Relaxed crystal structures

Pb2MnReO6 (P2/c), relaxed in r2SCAN+U:
{"group": "P2/c", "cell": {"a": 5.874, "b": 5.754, "c": 9.673, "beta": 126.04}, "sites": [["Pb", "4g", 0.2772, 0.228, 0.0029], ["Mn", "2e", 0, 0.26, 0.25], ["Re", "2f", 0.5, 0.7397, 0.25], ["O", "4g", 0.205, 0.2337, 0.5213], ["O", "4g", 0.3105, 0.0115, 0.7985], ["O", "4g", 0.3144, 0.4918, 0.7946]]}

PbMn3O4 (I-42m), relaxed in r2SCAN+U:
{"group": "I-42m", "cell": {"a": 4.985, "c": 9.591}, "sites": [["Pb", "2a", 0, 0, 0], ["Mn", "2b", 0, 0, 0.5], ["Mn", "4d", 0, 0.5, 0.25], ["O", "8i", 0.2798, 0.2798, 0.1395]]}

Pb2Mn7O9 (Imm2), relaxed in r2SCAN+U:
{"group": "Imm2", "cell": {"a": 35.624, "b": 3.438, "c": 4.487}, "sites": [["Mn", "2a", 0, 0, 0], ["O", "2b", 0, 0.5, 0.2488], ["Mn", "4c", 0.0476, 0.5, 0.5041], ["O", "4c", 0.0483, 0, 0.7516], ["Mn", "4c", 0.0968, 0, -0.0026], ["O", "4c", 0.0949, 0.5, 0.2458], ["Mn", "4c", 0.1425, 0.5, 0.4948], ["O", "4c", 0.1452, 0, 0.7514], ["Pb", "4c", 0.2042, 0, 0.952], ["O", "4c", 0.1892, 0.5, 0.2425]]}

Pb2Mn7O9 (Amm2), relaxed in r2SCAN+U:
{"group": "Amm2", "cell": {"a": 3.435, "b": 35.537, "c": 4.497}, "sites": [["Mn", "2a", 0, 0, 0], ["O", "2b", 0.5, 0, 0.2488], ["Mn", "4e", 0.5, 0.0477, 0.5038], ["O", "4d", 0, 0.0484, 0.7514], ["Mn", "4d", 0, 0.097, 0.9974], ["O", "4e", 0.5, 0.0951, 0.2459], ["Mn", "4e", 0.5, 0.1429, 0.4942], ["O", "4d", 0, 0.1453, 0.7511], ["Pb", "4d", 0, 0.2045, 0.9518], ["O", "4e", 0.5, 0.1898, 0.2431]]}

Pb2Mn7O9 (Immm), relaxed in r2SCAN+U:
{"group": "Immm", "cell": {"a": 3.228, "b": 4.233, "c": 33.865}, "sites": [["Pb", "4i", 0, 0, 0.2081], ["Mn", "2a", 0, 0, 0], ["Mn", "4i", 0, 0, 0.0966], ["Mn", "4i", 0, 0, 0.3583], ["Mn", "4i", 0, 0, 0.4527], ["O", "2d", 0.5, 0, 0.5], ["O", "4j", 0.5, 0, 0.046], ["O", "4j", 0.5, 0, 0.1387], ["O", "4j", 0.5, 0, 0.3204], ["O", "4j", 0.5, 0, 0.4084]]}
